Relaxed structures from a DFT study of these cases:
- N on O's site near the interface of amorphous SiO2 on amorphous InGaZnO4 (model 2)
- N on O's site with added H near the interface of amorphous SiO2 on amorphous InGaZnO4 (model 2)

They can include metastable forms and reference structures, such as a clean host or a free molecule. Learned potentials proposed many of the starting structures, and made any amorphous part.

A periodic cell (Ga20HIn20NO149Si35Zn20, charge +1, net moment 1 μB), relaxed in r2SCAN:
246
Lattice="11 0 0 0 11 0 0 0 26.7144" pbc="T T T"
In 8.398 5.791 0.09
In 10.984 9.037 0.06
Zn 9.019 1.165 0.233
O 6.981 1.459 0.158
O 3.516 9.056 0.15
O 7.244 3.959 0.54
Zn 10.727 3.519 0.608
O 6.709 6.913 0.749
O 6.783 9.486 0.907
Zn 5.88 0.173 0.952
O 9.734 10.55 0.994
Ga 2.536 10.521 1.099
Zn 2.656 7.567 1.234
O 9.724 7.812 1.294
Zn 2.353 2.555 1.717
O 3.948 6.249 1.702
O 4.22 0.054 1.786
O 9.546 2.419 1.804
O 1.434 9.178 1.815
O 1.018 4.084 2.013
O 9.072 5.336 2.105
O 1.613 0.853 2.155
Zn 10.699 6.56 2.348
In 8.478 9.233 2.258
Zn 10.556 0.726 2.442
In 7.889 3.448 2.582
In 5.717 6.665 2.592
O 3.496 3.321 3.004
O 1.471 6.837 2.958
In 2.823 5.25 3.187
O 6.596 2.017 3.364
O 7.458 7.65 3.465
Ga 4.552 10.268 3.451
O 8.926 10.819 3.54
Ga 1.609 8.596 3.634
O 6.747 5.078 3.654
O 3.514 8.766 3.722
In 0.043 3.6 3.774
Ga 8.486 5.996 3.84
O 6.348 10.194 3.767
Zn 4.815 2.405 4.019
Zn 1.907 0.823 4.231
O 0.16 1.638 4.27
Ga 7.355 0.674 4.41
O 9.142 4.074 4.411
O 4.433 6.263 4.429
O 10.048 6.756 4.449
O 3.841 0.636 4.473
O 0.9 10.012 4.624
Zn 10.077 0.094 5.147
O 1.52 4.64 5.09
Zn 6.87 8.692 5.116
Ga 5.732 5.157 5.337
Ga 3.701 7.725 5.449
O 8.614 1.337 5.65
O 4.572 3.647 5.621
O 1.77 7.779 5.565
O 5.011 9.02 5.978
Ga 2.757 3.618 6.12
In 0.242 6.32 6.115
O 8.293 9.568 6.117
O 6.149 0.978 6.219
O 6.652 6.751 6.161
O 2.377 1.797 6.314
In 9.021 3.237 6.404
O 7.047 4.246 6.416
In 4.272 0.096 6.486
Ga 1.076 9.469 6.465
O 10.959 10.953 6.941
O 3.944 6.683 7.035
O 9.567 5.287 7.142
Zn 6.112 2.708 7.225
Zn 7.813 0.386 7.267
Ga 7.754 5.805 7.333
O 2.668 9.912 7.261
Ga 0.881 1.461 7.403
O 10.861 2.983 7.437
Zn 5.54 7.748 7.483
O 10.874 8.329 7.505
Ga 9.059 8.858 7.585
O 2.754 4.115 7.89
O 8.003 2.271 8.126
O 1.039 6.106 8.235
Ga 2.941 5.945 8.35
O 8.303 7.386 8.395
O 4.418 0.634 8.569
Zn 0 4.483 8.643
Zn 3.306 2.495 8.83
O 8.325 10.132 8.786
O 5.378 3.094 8.973
O 1.644 1.394 9.093
O 7.176 5.285 9.079
O 5.389 8.706 9.068
In 3.543 9.733 9.144
Ga 0.641 7.803 9.268
O 2.55 7.798 9.569
Ga 8.546 2.707 9.798
O 4.132 5.764 9.802
Ga 8.712 6.176 9.848
Ga 5.631 4.668 9.89
Zn 9.769 10.645 10
O 9.927 1.55 10.18
O 9.444 4.384 10.175
O 0.344 9.512 10.158
In 7 8.995 10.288
In 5.26 1.382 10.386
O 10.4 6.983 10.417
Ga 0.673 2.004 10.499
O 3.658 2.668 10.816
O 1.008 3.828 10.815
O 3.47 10.618 11.029
O 7.305 2.172 11.101
Ga 3.719 7.116 11.097
O 7.908 7.188 11.184
O 6.045 10.661 11.306
O 8.657 9.829 11.523
Ga 2.715 3.95 11.622
O 5.906 4.785 11.722
In 1.567 10.155 11.711
Zn 10.497 4.581 11.887
O 5.325 7.887 11.858
O 0.879 1.118 12.084
O 2.978 5.721 12.221
In 9.68 8.117 12.151
O 2.735 8.309 12.265
In 7.557 0.441 12.479
Zn 6.866 3.412 12.652
In 4.41 9.686 12.716
In 6.723 6.433 12.751
N 10.907 6.111 13.034
Zn 1.579 7.07 13.145
O 0.297 9.039 13.28
O 2.577 3.436 13.39
O 6.165 1.883 13.53
O 8.068 4.694 13.548
O 10.302 3.391 13.627
O 8.366 7.493 13.797
O 2.406 10.524 13.766
O 8.946 0.711 13.876
In 0.978 2.081 13.887
H 10.495 6.061 13.971
In 3.497 5.049 14.249
O 5.617 10.501 14.16
O 5.303 6.19 14.358
Si 1.128 9.857 14.467
Si 9.129 4.011 14.599
Si 5.594 1.001 14.777
O 0.157 0.065 14.991
O 2.217 6.5 15.066
O 4.127 1.522 15.234
Si 9.515 10.973 15.157
Si 8.248 8.061 15.321
O 9.023 9.457 15.319
O 8.267 2.989 15.493
Si 5.337 7.215 15.649
O 6.656 8.111 15.639
O 4.076 8.232 15.569
O 1.644 2.513 15.723
O 9.842 4.996 15.715
O 1.468 8.904 15.715
Si 2.572 7.774 16.034
O 6.563 1.116 16.083
Si 3.163 2.425 16.15
O 3.909 3.984 16.144
O 9.162 0.739 16.524
Si 7.952 1.805 16.549
O 8.871 7.194 16.511
O 5.156 6.215 16.909
Si 9.407 5.79 17.086
Si 4.678 4.755 17.42
O 2.611 7.543 17.612
O 3.168 1.967 17.68
O 5.923 3.884 17.88
O 8.259 5 17.894
O 7.942 2.366 18.056
O 10.571 6.132 18.149
O 0.753 0.791 18.403
Si 7.4 3.8 18.549
O 3.639 4.879 18.619
Si 2.017 1.781 18.798
Si 2.595 7.937 19.188
O 9.867 9.783 19.247
O 1.397 3.198 19.26
O 3.009 9.472 19.452
Si 10.86 0.055 19.56
Si 10.867 6.551 19.704
O 1.132 7.547 19.723
O 2.892 1.094 19.977
O 3.649 7.057 20.019
Si 3.808 5.465 20.136
O 7.384 3.865 20.153
O 9.938 1.143 20.35
O 9.694 7.431 20.413
O 0.148 5.167 20.514
Si 2.566 10.613 20.53
Si 9.293 8.995 20.597
O 0.969 10.502 20.618
Si 1.272 3.999 20.664
O 5.277 5.244 20.686
O 2.679 4.734 21.018
O 7.702 9.054 20.961
Si 6.49 4.455 21.378
Si 9.401 0.596 21.791
O 0.997 2.878 21.794
O 9.829 9.983 21.827
O 7.778 0.546 21.884
O 3.195 10.49 21.982
Si 7.244 10.022 22.216
O 5.845 3.263 22.251
O 7.329 5.485 22.261
O 5.652 9.889 22.311
O 10.046 1.522 22.941
Si 4.405 10.618 23.023
Si 0.465 2.274 23.188
O 4.877 1.113 23.394
O 9.607 4.99 23.408
O 8.809 7.411 23.369
Si 8.251 5.888 23.526
Si 5.298 2.645 23.621
O 7.843 9.743 23.706
O 1.387 1.228 24.036
O 3.942 3.374 24.192
O 0.467 3.489 24.238
O 0.927 6.017 24.286
Si 8.866 8.675 24.382
O 3.892 9.922 24.378
Si 10.767 4.902 24.503
O 6.454 2.841 24.755
O 3.202 7.359 24.809
O 10.305 9.179 24.838
O 7.545 5.647 24.93
Si 2.043 6.384 25.399
Si 3.993 8.665 25.374
O 5.573 8.319 25.456
Si 1.204 1.275 25.661
Si 3.457 3.537 25.724
O 8.155 8.196 25.793
O 2.743 4.971 25.926
O 10.226 4.918 26.056
O 10.783 1.838 26.204
O 2.378 2.371 26.266
O 1.527 10.813 26.265
Si 6.366 2.922 26.376
Si 6.731 8.255 26.547
O 1.289 7.155 26.606
O 4.758 3.193 26.679

A periodic cell (Ga20HIn20NO149Si35Zn20, charge +3, net moment 1 μB), relaxed in r2SCAN:
246
Lattice="11 0 0 0 11 0 0 0 26.7144" pbc="T T T"
In 8.335 5.721 0.012
In 0.027 9.063 0.083
Zn 9.005 1.192 0.209
O 6.977 1.442 0.176
O 3.544 9.067 0.175
O 7.227 3.932 0.546
Zn 10.728 3.538 0.584
O 6.715 6.892 0.756
Zn 5.859 0.127 0.894
O 6.823 9.478 0.903
Ga 2.566 10.532 1.111
O 9.763 10.619 1.082
Zn 2.666 7.583 1.235
O 9.774 7.953 1.404
Zn 2.34 2.573 1.683
O 3.943 6.245 1.694
O 4.236 0.076 1.808
O 9.539 2.434 1.793
O 1.459 9.206 1.833
O 1.013 4.091 2
O 9.081 5.388 2.06
O 1.63 0.866 2.206
Zn 10.701 6.574 2.327
In 8.436 9.264 2.329
Zn 10.554 0.783 2.473
In 7.882 3.456 2.581
In 5.715 6.66 2.582
O 1.475 6.859 2.933
O 3.435 3.296 3.042
In 2.816 5.258 3.174
O 6.605 2.051 3.428
O 7.453 7.658 3.475
Ga 4.582 10.268 3.461
O 6.758 5.087 3.638
Ga 1.606 8.611 3.644
O 8.951 10.893 3.566
O 3.519 8.781 3.731
In 0.056 3.642 3.776
Ga 8.493 6.01 3.816
O 6.395 10.199 3.765
Zn 4.798 2.405 4.012
O 0.115 1.637 4.203
Zn 1.924 0.876 4.31
O 9.139 4.064 4.384
O 4.435 6.255 4.414
O 10.065 6.736 4.429
O 3.879 0.622 4.513
Ga 7.322 0.704 4.478
O 0.865 10.033 4.637
O 1.518 4.673 5.069
Zn 6.899 8.669 5.147
Zn 10.066 0.018 5.175
Ga 5.738 5.157 5.324
Ga 3.708 7.72 5.435
O 1.773 7.798 5.543
O 4.58 3.639 5.625
O 8.673 1.311 5.705
O 5.044 9.006 5.962
Ga 2.752 3.645 6.095
In 0.231 6.341 6.132
O 8.383 9.554 6.064
O 6.223 0.963 6.216
O 2.268 1.842 6.186
O 6.643 6.749 6.157
In 9.03 3.285 6.403
O 7.052 4.245 6.394
In 4.356 0.026 6.501
Ga 1.095 9.468 6.478
O 10.967 10.974 6.925
O 3.937 6.68 7.013
O 9.555 5.311 7.118
Zn 6.102 2.726 7.208
O 2.689 9.922 7.249
Zn 7.865 0.408 7.338
Ga 7.751 5.817 7.333
Ga 0.865 1.502 7.391
O 10.84 3.014 7.45
Zn 5.527 7.724 7.5
O 10.887 8.334 7.491
Ga 9.066 8.851 7.589
O 2.763 4.113 7.869
O 7.961 2.304 8.122
O 1.038 6.102 8.223
Ga 2.94 5.958 8.348
O 8.288 7.393 8.391
O 4.426 0.656 8.543
Zn 0.043 4.475 8.714
Zn 3.34 2.512 8.819
O 8.337 10.134 8.768
O 1.675 1.438 9.049
O 5.376 3.096 8.958
O 5.397 8.762 9.027
O 7.181 5.273 9.064
In 3.526 9.74 9.157
Ga 0.649 7.815 9.273
O 2.561 7.785 9.541
Ga 8.544 2.704 9.816
O 4.147 5.769 9.781
Ga 8.717 6.173 9.849
Ga 5.641 4.675 9.899
Zn 9.763 10.622 10.034
O 9.943 1.54 10.089
O 0.397 9.554 10.091
O 9.442 4.38 10.178
In 6.973 8.953 10.321
In 5.251 1.349 10.416
O 10.392 7.011 10.399
Ga 0.676 2.001 10.469
O 3.685 2.705 10.781
O 1.002 3.837 10.757
O 3.476 10.649 11.023
O 7.296 2.142 11.087
Ga 3.726 7.105 11.098
O 7.902 7.157 11.187
O 6.041 10.634 11.304
O 8.651 9.8 11.513
Ga 2.699 3.966 11.602
O 5.911 4.765 11.717
In 1.564 10.158 11.706
O 5.337 7.885 11.83
Zn 10.487 4.562 11.909
O 0.879 1.127 12.051
O 2.975 5.721 12.208
In 9.664 8.087 12.185
O 2.74 8.312 12.235
In 7.52 0.395 12.522
Zn 6.876 3.392 12.657
In 4.395 9.671 12.736
In 6.723 6.404 12.769
N 10.909 6.115 13.026
Zn 1.587 7.075 13.149
O 0.304 9.039 13.25
O 2.565 3.418 13.349
O 6.13 1.877 13.51
O 8.079 4.683 13.52
O 10.309 3.395 13.615
O 2.406 10.517 13.746
O 8.969 0.717 13.837
O 8.358 7.467 13.799
In 0.967 2.064 13.879
H 10.524 6.044 13.974
O 5.644 10.501 14.136
In 3.478 5.018 14.261
O 5.282 6.177 14.341
Si 1.126 9.85 14.455
Si 9.131 4.013 14.595
Si 5.582 0.999 14.777
O 0.157 0.062 14.965
O 2.21 6.492 15.048
Si 9.512 10.973 15.133
O 4.109 1.492 15.234
Si 8.241 8.056 15.322
O 9.005 9.459 15.264
O 8.266 2.978 15.466
O 4.066 8.223 15.544
Si 5.324 7.2 15.639
O 6.647 8.092 15.624
O 1.642 2.522 15.699
O 9.831 5.005 15.704
O 1.459 8.889 15.691
Si 2.566 7.764 16.028
O 6.563 1.119 16.066
O 3.902 3.959 16.139
Si 3.152 2.403 16.157
O 9.158 0.732 16.498
Si 7.954 1.804 16.537
O 8.885 7.211 16.51
O 5.134 6.197 16.891
Si 9.398 5.795 17.086
Si 4.669 4.738 17.418
O 2.602 7.542 17.602
O 3.138 1.939 17.68
O 5.916 3.865 17.864
O 8.234 5.007 17.868
O 7.954 2.369 18.038
O 10.554 6.121 18.159
O 0.729 0.781 18.425
Si 7.395 3.796 18.532
O 3.631 4.863 18.615
Si 1.999 1.766 18.815
Si 2.584 7.932 19.183
O 1.388 3.189 19.269
O 9.846 9.777 19.281
O 2.992 9.467 19.453
Si 10.844 0.046 19.588
Si 10.858 6.544 19.713
O 1.121 7.541 19.716
O 2.877 1.083 19.993
O 3.641 7.05 20.006
O 7.379 3.855 20.135
Si 3.8 5.46 20.129
O 9.924 1.131 20.39
O 9.69 7.419 20.438
O 0.144 5.162 20.526
Si 2.552 10.598 20.54
Si 9.286 8.981 20.628
O 0.955 10.491 20.642
Si 1.269 3.998 20.667
O 5.273 5.244 20.678
O 2.678 4.729 21.02
O 7.697 9.034 21.007
Si 6.498 4.47 21.353
Si 9.399 0.58 21.83
O 0.996 2.883 21.81
O 9.821 9.964 21.871
O 7.778 0.529 21.955
O 3.182 10.465 21.996
O 7.365 5.521 22.194
O 5.872 3.3 22.274
Si 7.237 10.003 22.254
O 5.646 9.882 22.351
O 10.053 1.509 22.979
Si 4.392 10.624 23.026
Si 0.47 2.271 23.194
O 4.846 1.133 23.373
O 9.609 4.957 23.399
O 8.883 7.39 23.404
Si 8.267 5.88 23.476
Si 5.291 2.654 23.61
O 7.818 9.694 23.756
O 1.397 1.226 24.053
O 3.942 3.389 24.204
O 0.479 3.481 24.265
O 0.921 6.026 24.303
Si 8.878 8.659 24.406
O 3.899 9.949 24.411
Si 10.771 4.897 24.491
O 6.437 2.812 24.769
O 3.203 7.373 24.844
O 7.502 5.62 24.857
O 10.283 9.239 24.901
Si 2.038 6.393 25.411
Si 4.009 8.678 25.383
O 5.59 8.327 25.476
Si 1.201 1.28 25.665
Si 3.451 3.548 25.727
O 8.191 8.115 25.82
O 2.732 4.978 25.949
O 10.206 4.924 26.045
O 10.777 1.831 26.224
O 2.366 2.381 26.29
O 1.524 10.828 26.306
Si 6.34 2.895 26.379
O 1.282 7.17 26.624
Si 6.757 8.233 26.551
O 4.741 3.184 26.7

A periodic cell (Ga20HIn20NO149Si35Zn20, charge +4), relaxed in r2SCAN:
246
Lattice="11 0 0 0 11 0 0 0 26.7144" pbc="T T T"
In 8.353 5.736 0.027
In 0.023 9.065 0.08
Zn 9.017 1.201 0.214
O 6.993 1.457 0.178
O 3.537 9.038 0.186
O 7.236 3.945 0.543
Zn 10.738 3.542 0.588
O 6.714 6.894 0.755
Zn 5.883 0.143 0.902
O 6.827 9.48 0.902
Ga 2.582 10.528 1.111
O 9.757 10.614 1.085
Zn 2.651 7.585 1.255
O 9.769 7.934 1.383
Zn 2.347 2.555 1.675
O 3.933 6.246 1.685
O 4.254 0.06 1.804
O 9.559 2.441 1.811
O 1.463 9.206 1.84
O 1.034 4.08 2.006
O 9.096 5.378 2.064
O 1.651 0.849 2.224
Zn 10.704 6.585 2.333
In 8.438 9.249 2.325
Zn 10.551 0.764 2.484
In 7.881 3.45 2.575
In 5.715 6.649 2.578
O 1.496 6.87 2.903
O 3.466 3.283 3.007
In 2.816 5.236 3.169
O 6.611 2.034 3.42
O 7.461 7.644 3.47
Ga 4.601 10.257 3.462
O 6.76 5.076 3.626
O 8.993 10.867 3.569
Ga 1.627 8.616 3.663
O 3.541 8.767 3.713
In 0.046 3.627 3.769
Ga 8.5 5.996 3.817
O 6.416 10.196 3.768
Zn 4.804 2.387 4.008
O 0.13 1.623 4.204
Zn 1.935 0.88 4.326
O 9.136 4.067 4.387
O 4.434 6.238 4.399
O 10.089 6.728 4.405
O 3.888 0.606 4.519
Ga 7.329 0.704 4.491
O 0.886 10.038 4.645
O 1.532 4.669 5.04
Zn 6.914 8.654 5.142
Zn 10.06 10.996 5.202
Ga 5.74 5.144 5.313
Ga 3.725 7.702 5.432
O 1.792 7.791 5.526
O 4.577 3.627 5.599
O 8.676 1.313 5.699
O 5.057 8.995 5.949
Ga 2.756 3.647 6.083
In 0.234 6.34 6.13
O 6.644 6.738 6.129
O 8.403 9.552 6.051
O 6.228 0.955 6.229
O 2.261 1.845 6.161
In 9.029 3.287 6.408
O 7.043 4.232 6.392
In 4.376 0.005 6.516
Ga 1.107 9.47 6.482
O 10.986 10.986 6.926
O 3.964 6.666 7.01
O 9.54 5.327 7.104
Zn 6.12 2.715 7.229
Ga 7.734 5.811 7.328
O 2.706 9.908 7.251
Zn 7.887 0.415 7.355
Ga 0.866 1.526 7.385
O 10.85 3.041 7.433
Zn 5.547 7.726 7.5
O 10.886 8.326 7.454
Ga 9.062 8.832 7.591
O 2.79 4.1 7.858
O 7.965 2.304 8.132
O 1.061 6.088 8.178
Ga 2.955 5.953 8.345
O 8.216 7.402 8.375
O 4.425 0.655 8.561
Zn 0.029 4.496 8.728
Zn 3.375 2.517 8.835
O 8.369 10.131 8.762
O 1.701 1.486 9.031
O 5.348 3.09 8.962
O 5.411 8.783 9.014
O 7.18 5.242 9.059
Ga 0.661 7.823 9.245
In 3.518 9.725 9.174
O 2.575 7.755 9.525
Ga 8.57 2.695 9.829
O 4.138 5.739 9.795
Ga 8.718 6.164 9.835
Ga 5.648 4.668 9.918
O 0.496 9.593 10.016
Zn 9.803 10.575 10.043
O 9.966 1.513 10.064
O 9.466 4.371 10.163
O 10.356 7.043 10.276
In 6.99 8.906 10.329
In 5.257 1.31 10.457
Ga 0.684 2.013 10.466
O 3.693 2.682 10.803
O 1.026 3.842 10.756
O 3.497 10.637 11.038
O 7.307 2.129 11.082
Ga 3.718 7.094 11.099
O 7.882 7.105 11.189
O 6.077 10.597 11.309
O 8.705 9.732 11.507
Ga 2.711 3.962 11.617
O 5.889 4.736 11.739
In 1.562 10.163 11.719
O 5.32 7.872 11.817
Zn 10.55 4.634 11.922
O 0.903 1.14 12.044
O 2.949 5.729 12.221
O 2.732 8.306 12.228
In 9.651 7.98 12.257
In 7.559 0.35 12.515
Zn 6.897 3.374 12.666
In 6.689 6.395 12.791
In 4.394 9.649 12.764
N 10.799 6.263 12.936
Zn 1.522 7.093 13.11
O 0.339 9.085 13.258
O 2.592 3.42 13.368
O 6.148 1.842 13.484
O 8.063 4.692 13.525
O 10.307 3.413 13.604
O 8.991 0.714 13.829
O 8.19 7.544 13.828
O 2.45 10.525 13.758
In 0.942 2.085 13.874
H 10.511 6.099 13.904
O 5.654 10.483 14.145
In 3.445 5.062 14.289
O 5.255 6.225 14.376
Si 1.154 9.883 14.467
Si 9.137 4.032 14.59
Si 5.601 0.988 14.771
O 0.177 0.101 14.96
O 2.16 6.535 15.033
Si 9.529 10.979 15.135
O 4.135 1.504 15.23
O 9.01 9.469 15.283
Si 8.177 8.098 15.36
O 8.274 2.986 15.454
O 4.027 8.246 15.576
O 1.663 2.554 15.679
O 9.831 5.018 15.703
Si 5.296 7.239 15.689
O 6.602 8.153 15.749
O 1.442 8.937 15.724
Si 2.523 7.785 16.04
O 6.586 1.116 16.053
Si 3.174 2.414 16.144
O 3.9 3.974 16.143
O 9.18 0.752 16.495
Si 7.969 1.816 16.529
O 8.86 7.218 16.503
O 5.096 6.219 16.925
Si 9.391 5.81 17.077
Si 4.663 4.747 17.43
O 2.548 7.53 17.612
O 3.118 1.93 17.661
O 5.919 3.876 17.851
O 8.24 5.016 17.875
O 7.957 2.378 18.032
O 10.55 6.144 18.149
O 0.714 0.782 18.419
Si 7.395 3.805 18.524
O 3.627 4.837 18.633
Si 1.987 1.767 18.804
Si 2.555 7.922 19.191
O 1.377 3.185 19.266
O 9.839 9.778 19.275
O 2.953 9.46 19.467
Si 10.82 0.059 19.577
Si 10.838 6.538 19.708
O 1.101 7.535 19.752
O 2.868 1.078 19.98
O 3.627 7.045 19.999
O 7.364 3.859 20.129
Si 3.784 5.455 20.138
O 9.89 1.136 20.378
O 9.664 7.414 20.431
O 0.112 5.15 20.516
Si 2.536 10.601 20.546
Si 9.273 8.976 20.611
Si 1.249 3.997 20.662
O 5.25 5.244 20.706
O 0.93 10.533 20.657
O 2.649 4.737 21.025
O 7.689 9.044 21.01
Si 6.485 4.462 21.35
Si 9.384 0.59 21.825
O 0.982 2.877 21.805
O 9.815 9.965 21.86
O 7.766 0.53 21.965
O 3.166 10.478 22.003
O 7.356 5.508 22.199
O 5.874 3.282 22.271
Si 7.218 10.007 22.256
O 5.63 9.88 22.363
O 10.049 1.502 22.978
Si 4.375 10.627 23.038
Si 0.466 2.265 23.191
O 4.842 1.128 23.398
O 9.607 4.957 23.404
O 8.874 7.39 23.397
Si 8.266 5.876 23.465
Si 5.292 2.652 23.612
O 7.813 9.693 23.753
O 1.392 1.22 24.054
O 3.945 3.394 24.206
O 0.474 3.473 24.267
O 0.918 6.023 24.306
Si 8.87 8.657 24.403
O 3.88 9.942 24.421
Si 10.773 4.891 24.494
O 6.443 2.823 24.767
O 3.207 7.357 24.846
O 7.511 5.628 24.861
O 10.278 9.237 24.895
Si 2.037 6.386 25.414
Si 4.005 8.665 25.382
O 5.589 8.333 25.476
Si 1.207 1.278 25.666
Si 3.457 3.548 25.729
O 8.186 8.111 25.816
O 10.207 4.921 26.048
O 2.724 4.971 25.958
O 10.789 1.831 26.237
O 2.377 2.372 26.292
O 1.528 10.824 26.315
Si 6.349 2.906 26.377
O 1.283 7.176 26.624
Si 6.753 8.237 26.552
O 4.749 3.19 26.702

A periodic cell (Ga20HIn20NO149Si35Zn20, charge +2), relaxed in r2SCAN:
246
Lattice="11 0 0 0 11 0 0 0 26.7144" pbc="T T T"
In 8.363 5.717 0.04
In 0.013 9.041 0.091
Zn 9.023 1.175 0.229
O 6.99 1.429 0.177
O 3.54 9.04 0.178
O 7.24 3.918 0.546
Zn 10.739 3.52 0.604
O 6.718 6.875 0.753
Zn 5.886 0.124 0.929
O 6.817 9.455 0.917
Ga 2.571 10.515 1.121
O 9.749 10.582 1.067
Zn 2.665 7.566 1.251
O 9.769 7.888 1.377
Zn 2.357 2.541 1.696
O 3.95 6.229 1.687
O 4.249 0.048 1.812
O 9.558 2.416 1.806
O 1.459 9.185 1.837
O 1.034 4.065 2.015
O 9.088 5.344 2.071
O 1.645 0.84 2.215
Zn 10.711 6.554 2.344
In 8.459 9.229 2.316
Zn 10.562 0.741 2.481
In 7.895 3.431 2.584
In 5.724 6.636 2.584
O 1.499 6.841 2.922
O 3.503 3.29 2.989
In 2.829 5.226 3.174
O 6.618 2.013 3.417
O 7.468 7.628 3.469
Ga 4.597 10.246 3.47
O 6.764 5.058 3.635
O 8.986 10.849 3.565
Ga 1.629 8.59 3.656
O 3.542 8.753 3.716
In 0.06 3.603 3.785
Ga 8.503 5.978 3.822
O 6.409 10.182 3.766
Zn 4.814 2.379 4.014
O 0.139 1.612 4.234
Zn 1.934 0.852 4.323
O 9.148 4.049 4.396
O 4.443 6.232 4.404
O 10.086 6.713 4.415
O 3.889 0.599 4.519
Ga 7.341 0.68 4.485
O 0.895 10.014 4.641
O 1.543 4.645 5.056
Zn 6.914 8.645 5.138
Zn 10.071 10.999 5.195
Ga 5.742 5.13 5.321
Ga 3.729 7.694 5.438
O 1.799 7.774 5.534
O 4.582 3.62 5.604
O 8.675 1.302 5.697
O 5.059 8.988 5.954
O 8.4 9.533 6.048
Ga 2.767 3.625 6.104
In 0.243 6.321 6.13
O 6.65 6.722 6.13
O 6.227 0.942 6.232
O 2.296 1.819 6.196
In 9.044 3.264 6.416
O 7.052 4.215 6.394
In 4.367 0.008 6.519
Ga 1.109 9.455 6.479
O 10.995 10.968 6.928
O 3.975 6.653 7.009
O 9.551 5.308 7.109
Zn 6.135 2.697 7.24
Ga 7.745 5.793 7.326
O 2.708 9.886 7.254
Zn 7.886 0.401 7.351
Ga 0.882 1.501 7.399
O 10.872 3.023 7.439
O 10.886 8.308 7.447
Zn 5.558 7.715 7.502
Ga 9.062 8.82 7.583
O 2.807 4.091 7.874
O 7.998 2.288 8.134
O 1.072 6.074 8.174
Ga 2.97 5.943 8.348
O 8.218 7.389 8.366
O 4.431 0.631 8.566
Zn 0.045 4.481 8.733
Zn 3.372 2.498 8.845
O 8.373 10.116 8.762
O 5.385 3.064 8.977
O 5.416 8.763 9.023
O 1.697 1.451 9.052
O 7.198 5.226 9.059
Ga 0.667 7.805 9.236
In 3.526 9.712 9.177
O 2.581 7.736 9.524
Ga 8.588 2.681 9.829
O 4.178 5.748 9.779
Ga 8.727 6.153 9.83
Ga 5.663 4.647 9.915
O 0.504 9.575 10.008
Zn 9.813 10.552 10.038
O 9.971 1.491 10.095
O 9.481 4.356 10.163
O 10.36 7.027 10.256
In 6.998 8.899 10.331
In 5.268 1.308 10.448
Ga 0.691 1.991 10.484
O 3.703 2.661 10.812
O 1.036 3.823 10.767
O 3.494 10.617 11.044
O 7.333 2.115 11.094
Ga 3.728 7.078 11.101
O 7.887 7.093 11.184
O 6.081 10.594 11.312
O 8.709 9.716 11.509
Ga 2.724 3.931 11.629
O 5.913 4.722 11.737
In 1.561 10.136 11.722
O 5.326 7.864 11.828
Zn 10.563 4.64 11.926
O 0.915 1.124 12.066
O 3.012 5.689 12.212
O 2.728 8.277 12.235
In 9.658 7.956 12.265
In 7.586 0.346 12.496
Zn 6.908 3.36 12.671
In 6.694 6.385 12.785
In 4.387 9.635 12.762
N 10.794 6.266 12.934
Zn 1.533 7.035 13.104
O 0.304 9.13 13.246
O 2.578 3.411 13.383
O 6.166 1.82 13.49
O 10.299 3.392 13.612
O 8.054 4.685 13.558
O 8.155 7.561 13.834
O 2.452 10.503 13.775
O 8.983 0.681 13.857
In 0.947 2.079 13.891
H 10.528 6.09 13.905
O 5.634 10.459 14.161
In 3.468 5.043 14.273
O 5.273 6.214 14.39
Si 1.143 9.867 14.462
Si 9.137 4.015 14.597
Si 5.603 0.967 14.767
O 0.18 0.079 15.002
O 2.181 6.488 15.052
O 4.142 1.5 15.229
Si 9.534 10.953 15.159
O 9.013 9.446 15.332
Si 8.163 8.085 15.37
O 8.276 2.971 15.473
O 4.024 8.232 15.582
O 1.653 2.504 15.712
O 9.846 4.984 15.722
Si 5.295 7.229 15.698
O 1.427 8.89 15.704
O 6.596 8.148 15.794
Si 2.522 7.756 16.031
O 6.582 1.095 16.06
Si 3.169 2.394 16.147
O 3.9 3.958 16.147
O 9.177 0.734 16.516
Si 7.964 1.795 16.535
O 8.845 7.179 16.498
O 5.088 6.208 16.936
Si 9.398 5.788 17.08
Si 4.66 4.731 17.427
O 2.546 7.517 17.609
O 3.156 1.922 17.673
O 5.925 3.873 17.855
O 8.26 4.991 17.897
O 7.943 2.355 18.043
O 10.555 6.142 18.151
O 0.742 0.764 18.424
Si 7.397 3.787 18.532
O 3.634 4.815 18.642
Si 2.016 1.748 18.804
Si 2.569 7.908 19.185
O 1.399 3.167 19.269
O 9.858 9.761 19.28
O 2.983 9.443 19.456
Si 10.852 0.034 19.584
Si 10.851 6.528 19.711
O 1.121 7.517 19.758
O 2.892 1.062 19.985
O 3.643 7.03 19.991
O 7.363 3.844 20.138
Si 3.795 5.44 20.141
O 9.926 1.117 20.383
O 9.683 7.403 20.441
O 0.125 5.132 20.508
Si 2.557 10.582 20.538
Si 9.289 8.967 20.625
O 0.959 10.489 20.648
Si 1.262 3.979 20.663
O 5.259 5.234 20.718
O 2.658 4.727 21.03
O 7.699 9.026 21.001
Si 6.493 4.449 21.366
Si 9.403 0.567 21.824
O 0.994 2.862 21.805
O 7.781 0.519 21.946
O 9.823 9.951 21.866
O 3.19 10.45 21.993
O 7.362 5.487 22.221
O 5.873 3.265 22.273
Si 7.243 9.993 22.252
O 5.652 9.867 22.354
O 10.056 1.492 22.975
Si 4.394 10.604 23.031
Si 0.474 2.252 23.195
O 4.849 1.109 23.387
O 9.62 4.951 23.407
O 8.87 7.378 23.403
Si 8.27 5.861 23.497
Si 5.298 2.631 23.618
O 7.83 9.691 23.75
O 1.4 1.207 24.054
O 3.95 3.372 24.206
O 0.488 3.465 24.259
O 0.933 6.007 24.304
Si 8.88 8.647 24.406
O 3.895 9.922 24.409
Si 10.782 4.88 24.499
O 6.448 2.793 24.769
O 3.215 7.347 24.842
O 7.525 5.605 24.885
O 10.296 9.208 24.892
Si 2.048 6.373 25.416
Si 4.01 8.656 25.388
O 5.593 8.315 25.477
Si 1.21 1.263 25.67
Si 3.462 3.528 25.732
O 8.188 8.124 25.82
O 2.741 4.957 25.95
O 10.225 4.904 26.053
O 10.791 1.821 26.226
O 2.381 2.36 26.287
O 1.533 10.811 26.309
Si 6.356 2.882 26.381
O 1.294 7.154 26.624
Si 6.757 8.22 26.557
O 4.756 3.169 26.696
